Relaxed structures: amorphous Ti70Ge19La11 oxide

A learned potential made each cell by melting and quenching, and DFT then relaxed it at 0 K.

A cell of the glass, with its volume free (Ge6La4O66Ti24), relaxed in r2SCAN+rVV10:
100
Lattice="10.7687 0 0 0 10.7687 0 0 0 10.7687" pbc="T T T"
Ti 0.426 9.639 0.004
O 10.118 0.483 0.171
O 3.887 6.74 0.214
O 10.268 6.426 0.399
O 7.795 10.017 0.408
O 0.266 3.136 0.477
O 3.161 3.893 0.515
O 1.655 8.326 0.772
Ge 6.31 7.177 0.909
Ti 3.658 8.512 1.218
O 8.12 2.216 1.323
Ti 7.074 4.177 1.308
Ti 10.237 1.927 1.488
Ti 3.417 5.46 1.472
O 5.824 5.568 1.535
Ti 0.504 7.034 1.62
O 7.922 7.484 1.633
O 5.464 8.514 1.592
O 10.162 8.926 1.59
O 1.644 5.553 1.93
Ti 8.499 9.445 2.013
O 3.24 10.116 2.072
O 0.847 1.01 2.451
O 8.141 5.022 2.719
O 9.114 0.371 2.771
O 3.442 7.246 2.757
Ge 7.485 1.496 2.866
O 6.345 3.016 2.866
O 10.075 3.147 2.921
O 6.493 0.057 2.986
O 3.873 4.479 3.033
Ti 2.349 0.323 3.258
O 10.391 6.733 3.287
Ti 8.626 6.842 3.352
O 3.017 2.027 3.768
O 8.346 8.679 3.832
La 1.434 4.061 3.939
Ti 8.721 3.801 4.061
Ti 5.31 4.205 4.094
Ti 10.372 0.584 4.381
O 8.319 1.95 4.437
Ge 4.057 7.199 4.417
O 5.35 8.486 4.385
O 1.231 10.278 4.549
O 5.394 5.959 4.604
Ti 5.671 10.226 4.56
O 3.746 10.625 4.821
O 0.43 1.985 5.104
O 9.944 4.443 5.109
O 7.971 6.546 5.053
O 7.063 4.131 5.176
O 2.759 5.958 5.152
O 5.665 1.363 5.338
Ge 3.958 1.765 5.283
O 4.245 3.572 5.528
O 3.109 8.271 5.643
Ti 7.805 8.316 5.824
O 9.581 10.605 5.799
O 6.917 10.004 5.901
O 0.299 6.35 6.343
Ti 2.378 10.127 6.307
Ge 1.86 7.119 6.371
O 1.703 3.919 6.479
Ti 6.884 5.497 6.457
O 2.849 1.371 6.579
La 7.698 1.425 6.743
O 1.149 8.71 6.932
Ti 1.063 2.196 7.02
Ti 3.441 4.734 6.997
Ti 10.246 4.871 6.974
O 6.659 7.466 6.981
O 9.17 8.293 7.011
O 5.164 5.505 7.19
O 0.889 0.245 7.254
O 10.106 2.932 7.357
O 8.553 5.514 7.383
Ti 10.291 9.69 7.492
O 6.942 3.608 7.769
O 2.744 6.369 7.75
O 3.578 9.853 7.777
O 8.905 10.711 8.351
O 3.746 3.789 8.468
La 4.729 7.535 8.548
O 1.378 2.438 8.83
O 10.664 5.011 8.832
O 6.878 1.334 9.217
O 10.44 8.865 9.33
Ti 7.254 3.176 9.425
Ti 10.688 3.283 9.443
La 8.952 6.852 9.37
Ge 3.347 10.523 9.41
O 9.007 2.422 9.602
O 4.085 1.247 9.807
Ti 8.384 0.542 9.984
O 6.619 7.18 9.956
O 1.724 10.596 9.987
Ti 4.08 3.023 10.061
O 4.127 9.197 10.23
O 7.972 4.642 10.592
O 5.804 3.372 10.679

A cell of the glass, with its volume free (Ge7La4O68Ti24), relaxed in r2SCAN+rVV10:
103
Lattice="10.8149 0 0 0 10.8149 0 0 0 10.8149" pbc="T T T"
O 0.091 0.341 0.102
O 8.095 3.038 0.112
O 6.225 0.995 0.413
La 9.781 4.496 0.598
Ti 4.334 0.655 0.94
O 2.342 0.534 1.09
O 3.857 3.93 1.225
O 2.182 6.537 1.155
La 9.845 9.149 1.246
Ti 6.781 10.193 1.267
O 4.997 9.876 1.429
O 10.666 2.587 1.631
O 7.494 8.29 1.65
Ge 0.744 1.102 1.768
O 8.37 0.278 1.933
O 4.521 1.401 2.547
O 0.877 4.804 2.736
O 10.611 7.482 2.706
O 0.359 10.436 2.769
O 9.133 4.047 2.883
Ti 1.552 6.694 2.883
O 5.4 7.444 3.217
O 2.371 8.319 3.203
O 6.523 10.022 3.332
La 4.137 3.939 3.425
O 6.397 4.558 3.396
O 1.199 1.788 3.458
Ti 0.085 3.456 3.514
Ti 7.035 8.088 3.602
Ti 8.13 0.339 3.73
O 8.796 9.217 3.847
O 3.073 6.046 3.886
O 8.294 6.688 4.004
Ti 5.087 0.488 4.118
Ti 7.95 4.753 4.075
Ti 3.825 7.742 4.091
O 6.758 1.515 4.172
Ti 9.947 7.837 4.446
Ge 0.47 0.286 4.497
O 9.64 1.001 4.585
O 4.194 9.673 4.595
O 4.027 1.904 4.913
O 2.022 3.711 4.934
O 0.664 6.677 4.893
O 10.284 4.204 5.213
O 0.126 9.434 5.304
O 6.588 8.305 5.494
O 7.885 3.693 5.603
O 1.632 0.717 5.767
Ti 1.013 5.161 5.827
O 4.751 4.492 5.923
O 5.801 0.12 5.975
Ge 2.485 2.259 5.962
O 4.124 7.45 6.022
O 9.263 7.701 6.25
Ti 5.034 9.358 6.288
La 6.014 2.511 6.429
Ge 4.138 5.832 6.841
O 7.575 5.819 6.942
Ti 9.02 4.182 7.039
Ti 7.539 7.644 6.968
O 2.4 5.582 7.098
Ti 10.188 9.361 7.078
O 3.698 1.991 7.345
O 1.443 3.07 7.264
O 10.708 5.289 7.405
O 8.338 9.705 7.358
O 9.671 2.572 7.469
O 3.827 9.84 7.644
O 10.592 0.096 7.865
O 6.043 8.84 7.96
O 7.355 3.463 8.148
O 5.257 6.073 8.214
O 10.708 8.189 8.344
Ti 3.743 0.7 8.566
O 5.907 0.78 8.584
Ti 1.28 4.254 8.581
Ti 7.283 10.345 8.708
Ti 10.238 1.572 8.844
Ti 6.849 5.196 8.842
O 7.899 7.367 8.858
O 1.904 0.655 8.963
O 8.924 5.045 8.971
Ti 9.803 6.716 9.004
O 8.418 1.048 9.184
O 3.041 7.412 9.204
Ti 4.437 8.555 9.182
O 2.888 4.376 9.407
O 0.225 3.156 9.666
O 5.652 3.722 9.677
O 0.652 5.956 9.794
Ti 7.008 2.263 9.899
O 3.63 10.016 10.138
O 3.953 1.809 10.19
Ge 4.05 3.59 10.402
Ge 1.828 7.142 10.406
O 5.547 7.979 10.43
O 7.642 9.604 10.383
Ge 1.757 10.455 10.395
O 7.006 5.707 10.665
Ti 7.309 7.458 10.72
O 1.163 8.788 10.726
O 9.377 7.111 10.794

A cell of the glass, with its volume free (Ge6La4O66Ti24), relaxed in r2SCAN+rVV10:
100
Lattice="10.6293 0 0 0 10.6293 0 0 0 10.6293" pbc="T T T"
O 10.225 9.64 0.013
Ti 8.181 5.824 0.24
O 5.268 4.127 0.283
O 5.795 9.604 0.324
O 6.653 6.709 0.591
O 3.618 1.294 0.679
O 1.148 1.766 0.769
O 9.001 2.048 0.824
Ge 10.515 3.046 0.975
O 6.506 1.621 1.29
Ti 5.135 0.193 1.434
O 1.074 4.341 1.502
O 3.976 6.886 1.471
O 1.181 7.373 1.472
Ti 2.522 8.46 1.493
O 8.202 10.512 1.545
O 8.984 5.457 1.768
Ti 5.765 3.368 1.941
Ti 9.995 9.852 1.895
O 1.282 9.979 1.935
Ti 2.338 0.878 2.11
O 3.62 10.028 2.157
La 7.138 8.098 2.619
Ti 8.349 1.575 2.657
O 7.47 3.457 2.684
O 9.893 3.162 2.775
O 4.614 2.36 3.004
O 5.21 4.848 2.964
O 9.431 8.577 2.972
O 5.88 10.117 3.027
O 9.877 0.606 3.218
O 1.79 2.348 3.256
Ti 3.923 6.401 3.274
Ti 1.091 4.211 3.353
Ge 8.772 4.624 3.393
O 2.743 4.886 3.538
O 2.844 7.951 3.559
O 7.665 5.953 3.911
O 5.417 7.186 3.989
O 2.399 0.283 4.134
O 7.335 1.27 4.191
O 10.382 5.312 4.162
Ti 4.312 3.602 4.4
Ge 2.824 9.288 4.736
Ti 6.145 5.664 4.949
Ti 6.025 10.379 4.854
Ge 1.806 1.799 5.027
O 7.281 9.183 5.054
O 0.943 3.427 5.217
O 5.997 3.687 5.162
O 8.706 3.781 5.156
La 9.6 9.786 5.219
O 4.236 5.402 5.344
O 4.374 9.605 5.442
O 1.317 8.806 5.549
O 3.319 2.59 5.609
Ti 7.502 2.369 5.873
O 0.766 0.893 6.107
Ti 10.328 4.495 6.054
O 9.646 7.527 6.246
O 5.969 1.093 6.32
O 8.753 1.223 6.35
O 6.791 6.336 6.471
O 1.16 5.711 6.711
Ti 1.024 7.523 6.938
Ge 8.327 6.768 7.125
O 10.337 3.126 7.384
La 3.302 4.678 7.504
O 2.803 7.961 7.543
O 7.329 3.257 7.615
O 9.186 5.289 7.602
Ti 10.325 1.058 7.69
O 9.846 9.884 7.723
Ti 5.196 0.988 8.008
O 4.663 2.794 8.089
O 5.529 9.695 8.143
O 7.813 7.811 8.462
O 3.498 0.361 8.6
Ti 8.995 3.526 8.644
O 0.417 7.694 8.613
O 5.387 5.236 8.652
Ti 3.655 8.999 8.743
O 0.968 0.912 8.911
O 8.95 1.686 9.031
Ti 6.037 3.627 9.055
O 2.278 3.287 9.187
Ge 6.472 8.79 9.343
Ti 9.591 8.784 9.268
O 6.322 1.479 9.412
O 5.041 7.689 9.399
O 3.153 5.858 9.695
O 7.905 9.836 9.659
Ti 2.362 1.672 9.764
O 7.69 4.301 9.868
O 10.183 3.989 10.098
O 9.331 7.081 10.315
O 2.772 8.809 10.294
La 0.91 5.995 10.353
Ti 4.753 6.035 10.39
Ti 7.827 0.926 10.462

A cell of the glass, with its volume free (Ge7La4O68Ti24), relaxed in r2SCAN+rVV10:
103
Lattice="10.7361 0 0 0 10.7361 0 0 0 10.7361" pbc="T T T"
Ge 2.118 10.417 0.095
O 2.795 1.479 0.155
Ge 4.621 1.477 0.153
O 6.113 5.9 0.21
Ti 0.115 7.693 0.329
O 3.853 9.968 0.538
O 9.187 8.225 0.561
Ti 7.647 7.191 0.651
O 6.244 0.759 0.8
O 8.522 5.416 0.812
O 3.869 6.972 0.815
O 1.459 8.857 0.764
O 6.446 8.607 1.138
O 0.926 0.659 1.236
O 6.554 3.566 1.413
Ge 7.407 1.967 1.494
O 9.157 1.782 1.75
La 4.297 4.695 1.66
O 4.351 2.077 1.903
Ti 2.343 1.736 2.103
O 0.017 6.999 2.214
La 3.805 8.465 2.503
O 8.766 10.078 2.531
Ti 10.281 0.548 2.624
O 7.908 7.194 2.646
O 2.402 3.544 2.694
O 10.531 4.367 2.664
Ti 9.085 5.575 2.936
Ti 7.429 9.07 3.02
O 3.111 0.391 3.127
O 5.681 9.995 3.097
O 6.875 1.655 3.23
O 0.651 9.834 3.182
Ti 5.056 0.915 3.443
O 0.814 1.805 3.448
O 7.97 4.205 3.415
O 3.986 6.126 3.368
Ge 0.436 8.12 3.501
Ti 0.925 3.754 3.814
O 2.043 7.877 4.131
O 5.12 2.88 4.344
Ti 7.051 3.188 4.543
O 9.55 5.818 4.656
O 9.984 8.273 4.751
O 7.579 9.353 4.839
O 9.904 0.454 4.895
O 1.429 5.287 4.925
O 4.509 8.117 4.91
Ti 3.195 6.398 4.987
La 1.784 0.111 5.208
O 4.59 0.455 5.204
O 10.645 3.297 5.628
O 2.601 2.558 5.663
O 7.817 2.068 5.816
Ge 4.231 3.293 5.778
O 6.726 4.445 5.838
Ti 9.132 9.483 5.765
O 3.94 4.965 5.88
Ti 4.753 9.517 5.979
Ti 10.609 5.492 6.127
Ti 9.555 1.725 6.263
O 2.832 7.088 6.686
O 0.524 9.514 6.774
O 3.139 9.609 6.817
Ti 1.392 2.975 7.046
O 0.298 6.998 7.068
O 6.171 9.71 7.137
O 9.057 0.132 7.24
O 0.667 1.35 7.212
O 6.39 6.824 7.195
O 4.946 2.777 7.334
Ge 7.198 5.276 7.293
O 8.972 5.567 7.309
O 8.638 8.349 7.281
Ti 1.904 8.253 7.543
O 0.693 4.576 7.701
O 9.222 2.531 8.109
Ti 6.867 8.296 8.149
La 6.953 1.211 8.174
Ti 9.585 7.138 8.387
Ti 10.713 10.328 8.435
O 2.555 3.233 8.503
O 4.441 5.447 8.595
Ge 4.238 3.748 8.694
O 6.977 4.284 8.718
O 1.694 10.402 9.123
O 2.444 7.653 9.202
O 10.549 8.606 9.172
O 5.023 0.539 9.397
O 7.964 7.102 9.376
O 5.257 8.197 9.36
O 7.235 9.821 9.447
Ti 1.189 4.696 9.588
O 9.886 0.531 9.798
Ti 9.628 2.282 9.849
Ti 3.927 6.81 9.78
O 0.015 6.192 9.87
O 4.929 3.146 10.193
O 0.302 3.357 10.349
O 7.861 2.491 10.391
Ti 5.731 9.692 10.414
O 2.676 5.066 10.478
Ti 7.187 4.484 10.639

A cell of the glass, with its volume free (Ge6La4O66Ti24), relaxed in r2SCAN+rVV10:
100
Lattice="10.6867 0 0 0 10.6867 0 0 0 10.6867" pbc="T T T"
Ti 6.137 3.074 0.025
Ti 5.497 8.236 0.002
O 8.643 2.65 0.104
O 10.448 0.643 0.408
O 5.362 6.279 0.693
O 7.59 7.387 0.657
O 1.651 9.575 0.674
O 4.886 1.626 0.766
Ti 7.064 5.507 0.837
O 9.521 8.954 0.872
O 1.978 1.82 1.005
O 0.225 4.146 1.082
Ti 3.37 2.858 1.328
Ti 9.018 1.479 1.536
O 2.775 4.686 1.457
Ti 7.668 9.254 1.461
Ge 0.179 9.901 1.643
O 7.551 0.402 1.719
O 6.572 3.826 1.656
O 10.287 6.639 1.744
O 2.084 7.141 1.755
O 5.905 8.909 1.753
Ge 1.168 5.508 1.858
O 7.895 5.582 2.703
La 5.052 0.308 2.804
O 10.115 0.404 2.795
O 8.892 2.755 2.797
O 3.789 2.543 3.085
Ge 9.121 6.784 3.09
O 8.265 8.354 3.121
O 0.695 8.949 3.146
Ti 2.759 8.03 3.349
O 3.28 9.669 3.333
Ti 7.369 3.716 3.583
O 0.984 5.087 3.618
O 4.411 7.162 3.603
O 6.34 2.249 3.926
O 5.713 4.64 4.258
La 10.588 2.834 4.453
O 6.333 9.952 4.51
O 1.219 0.871 4.649
Ti 0.262 10.052 4.606
Ti 4.671 2.944 4.679
O 9.821 6.719 4.697
Ti 5.438 6.354 4.789
O 2.024 7.374 4.913
O 8.39 4.002 5.003
Ti 7.682 8.917 5.014
O 9.189 9.901 5.148
O 7.088 7.058 5.248
O 4.423 1.104 5.335
Ti 0.86 6.08 5.271
O 3.353 3.983 5.391
O 0.067 4.502 6.092
O 0.935 9.589 6.313
Ti 5.675 10.653 6.292
O 4.579 6.186 6.442
O 4.287 8.896 6.51
O 6.923 1.237 6.617
La 2.46 0.72 6.825
O 0.442 2.075 6.761
La 8.645 5.553 6.826
O 7.003 9.244 6.794
O 5.342 3.512 6.875
O 2.049 5.56 7.02
Ge 3.768 4.552 7.101
O 0.001 7.16 7.093
Ge 6.719 2.648 7.634
Ti 0.876 3.519 7.637
O 2.679 3.201 7.735
Ti 4.155 7.658 7.692
O 4.756 0.227 7.877
O 8.129 3.597 7.859
Ti 0.2 9.153 7.963
O 9.21 9.676 8.157
Ti 1.115 6.402 8.341
O 2.325 7.983 8.422
Ti 7.58 8.875 8.525
O 10.553 4.936 8.687
O 3.983 5.497 8.703
O 5.701 7.938 8.744
O 8.398 7.273 8.827
O 0.991 10.557 8.801
O 6.183 1.917 9.198
O 2.917 1.223 9.419
O 0.508 2.639 9.405
O 0.202 7.847 9.621
Ti 4.6 0.685 9.673
O 6.666 4.581 9.949
Ge 1.229 1.139 10.129
O 1.793 6.019 10.222
O 7.108 9.509 10.196
Ti 9.949 3.86 10.295
O 3.745 7.554 10.402
Ti 3.717 5.546 10.523
Ti 9.298 7.209 10.528
O 4.487 9.822 10.51
O 4.341 3.762 10.581
Ti 1.997 7.968 10.555
O 8.894 5.423 10.651

A cell of the glass, with its volume free (Ge7La2O65Ti24), relaxed in r2SCAN+rVV10:
98
Lattice="10.5341 0 0 0 10.5341 0 0 0 10.5341" pbc="T T T"
Ti 4.255 2.039 0.106
O 5.064 0.31 0.375
O 9.684 0.749 0.598
O 4.189 8.638 0.634
O 3.663 3.755 0.721
Ti 2.308 8.539 0.786
O 9.162 3.867 0.932
Ti 8.076 2.015 0.992
O 6.527 3.104 0.988
Ti 7.25 4.826 1.142
O 5.578 5.565 1.152
O 1.353 4.639 1.356
O 1.201 2.031 1.456
O 7.395 0.538 1.606
Ge 7.263 8.128 1.589
O 8.818 8.941 1.683
O 1.117 7.522 1.807
Ge 4.342 4.722 2.031
O 3.911 1.435 2.115
Ti 4.495 10.065 2.061
O 7.74 6.55 2.177
Ti 0.068 3.482 2.304
O 2.732 9.71 2.369
O 5.976 8.757 2.585
Ti 9.063 10.519 2.654
O 9.009 2.142 2.785
O 3.275 5.919 2.763
Ti 1.355 6.071 2.771
Ti 1.836 0.979 2.9
O 7.678 4.382 2.998
O 0.303 0.012 3.103
O 10.501 4.999 3.313
O 4.567 3.659 3.387
O 0.929 2.572 3.778
O 5.526 6.173 3.848
Ti 4.609 1.918 3.945
O 4.947 10.486 3.879
O 6.531 1.887 4.147
Ti 7.279 5.926 4.074
Ti 7.869 3.008 4.205
O 8.055 10.19 4.165
O 2.875 1.264 4.45
O 1.93 6.745 4.577
Ti 5.987 9.025 4.575
Ti 3.894 6.484 4.701
O 7.401 7.718 4.875
O 4.445 8.16 5.156
O 6.824 4.359 5.259
O 8.877 5.857 5.257
O 9.346 3.221 5.353
O 10.215 8.323 5.379
Ti 0.647 2.328 5.602
O 9.908 0.824 5.77
O 4.668 2.432 5.921
Ti 7.999 0.206 5.968
O 4.241 5.275 6.01
Ti 1.271 7.672 6.114
O 1.912 9.394 6.099
O 6.229 9.999 6.067
Ge 5.402 3.98 6.237
Ti 8.774 7.564 6.219
O 0.917 3.989 6.313
Ge 9.833 4.745 6.322
La 3.803 0.13 6.662
O 1.585 1.247 6.818
O 7.438 1.739 6.82
Ti 0.384 10.288 6.946
O 10.383 6.417 7.064
O 8.704 9.46 7.06
O 2.585 6.914 7.239
O 7.596 6.946 7.61
O 6.119 4.207 7.847
O 8.944 4.285 7.778
O 0.486 8.599 7.97
Ti 6.83 1.777 8.527
Ge 6.661 5.783 8.493
O 4.3 9.377 8.471
O 10.483 0.47 8.635
Ge 3.414 6.359 8.662
O 2.969 4.672 8.931
O 5.128 6.615 8.883
Ti 0.491 6.99 8.93
O 6.768 -0.001 8.983
O 5.104 2.117 9.024
Ti 9.458 4.036 9.48
O 0.429 5.141 9.493
O 8.2 2.355 9.582
O 0.38 2.834 9.595
La 8.905 9.477 9.579
Ge 5.378 9.436 9.804
O 2.622 1.894 9.904
O 7.671 5.26 9.872
O 2.301 7.178 9.851
O 9.733 7.391 9.962
Ti 0.742 1.05 10.223
Ti 1.895 3.9 10.173
O 6.756 8.374 10.428
O 1.461 9.859 10.52
